Relaxed point defects in Mo2GaC (P63/mmc)

Each is one defect in a periodic cell, named by the atoms that it adds and removes. Nearby atoms may have rearranged, and its site needn't be the most stable one. Unless it was free, the lattice is the bulk crystal's, which may come from another functional.

One Ga vacancy (C24Ga23Mo48), relaxed in r2SCAN:
95
Lattice="-9.1691 -5.2938 0 9.1691 -5.2938 0 0 0 13.0896" pbc="T T T"
C -4.587 -7.93 0.023
C 4.587 -7.93 0.023
C -6.12 -5.289 0.003
C -3.067 -5.297 0.023
C 0 -5.302 0.003
C 3.067 -5.297 0.023
C 6.12 -5.289 0.003
C -1.521 -2.654 0.023
C 1.521 -2.654 0.023
Mo 0 -7.035 1.109
Mo -7.621 -4.423 1.109
Mo 7.621 -4.423 1.109
Mo -3.03 -7.074 1.17
Mo 3.03 -7.074 1.17
Mo -4.589 -4.407 1.185
Mo -1.53 -4.418 1.185
Mo 1.53 -4.418 1.185
Mo 4.589 -4.407 1.185
Mo -3.05 -1.763 1.185
Mo 3.05 -1.763 1.185
Mo 0 -1.734 1.17
Ga -2.914 -8.838 3.272
Ga 2.914 -8.838 3.272
Ga -1.444 -6.292 3.272
Ga 1.444 -6.292 3.272
Ga -4.56 -6.19 3.272
Ga 4.56 -6.19 3.272
Ga -7.699 -6.045 3.272
Ga 7.699 -6.045 3.272
Ga -3.056 -3.529 3.272
Ga 0 -3.501 3.272
Ga 3.056 -3.529 3.272
Mo -3.03 -7.074 5.375
Mo 3.03 -7.074 5.375
Mo 0 -7.035 5.436
Mo -7.621 -4.423 5.436
Mo -4.589 -4.407 5.36
Mo -1.53 -4.418 5.36
Mo 1.53 -4.418 5.36
Mo 4.589 -4.407 5.36
Mo 7.621 -4.423 5.436
Mo -3.05 -1.763 5.36
Mo 3.05 -1.763 5.36
Mo 0 -1.734 5.375
C -4.587 -7.93 6.522
C 4.587 -7.93 6.522
C -6.12 -5.289 6.542
C -3.067 -5.297 6.522
C 0 -5.302 6.542
C 3.067 -5.297 6.522
C 6.12 -5.289 6.542
C -1.521 -2.654 6.522
C 1.521 -2.654 6.522
C -1.529 -7.94 6.577
C 1.529 -7.94 6.577
C 0 -0.001 6.577
Mo 0 -8.823 7.735
Mo -4.59 -6.173 7.699
Mo -1.544 -6.162 7.725
Mo 1.544 -6.162 7.725
Mo 4.59 -6.173 7.699
Mo -6.093 -3.523 7.725
Mo -3.056 -3.529 7.685
Mo 0 -3.536 7.699
Mo 3.056 -3.529 7.685
Mo 6.093 -3.523 7.725
Mo -1.533 -0.903 7.725
Mo 1.533 -0.903 7.725
Ga -3.07 -7.051 9.817
Ga 3.07 -7.051 9.817
Ga 0 -7.039 9.817
Ga -7.624 -4.421 9.817
Ga -4.56 -4.422 9.817
Ga -1.532 -4.385 9.817
Ga 1.532 -4.385 9.817
Ga 4.56 -4.422 9.817
Ga 7.624 -4.421 9.817
Ga -3.078 -1.781 9.817
Ga 0 -1.78 9.817
Ga 3.078 -1.781 9.817
Mo 0 -8.823 11.9
Mo -4.59 -6.173 11.935
Mo -1.544 -6.162 11.91
Mo 1.544 -6.162 11.91
Mo 4.59 -6.173 11.935
Mo -6.093 -3.523 11.91
Mo -3.056 -3.529 11.949
Mo 0 -3.536 11.935
Mo 3.056 -3.529 11.949
Mo 6.093 -3.523 11.91
Mo -1.533 -0.903 11.91
Mo 1.533 -0.903 11.91
C -1.529 -7.94 13.057
C 1.529 -7.94 13.057
C 0 -0.001 13.057
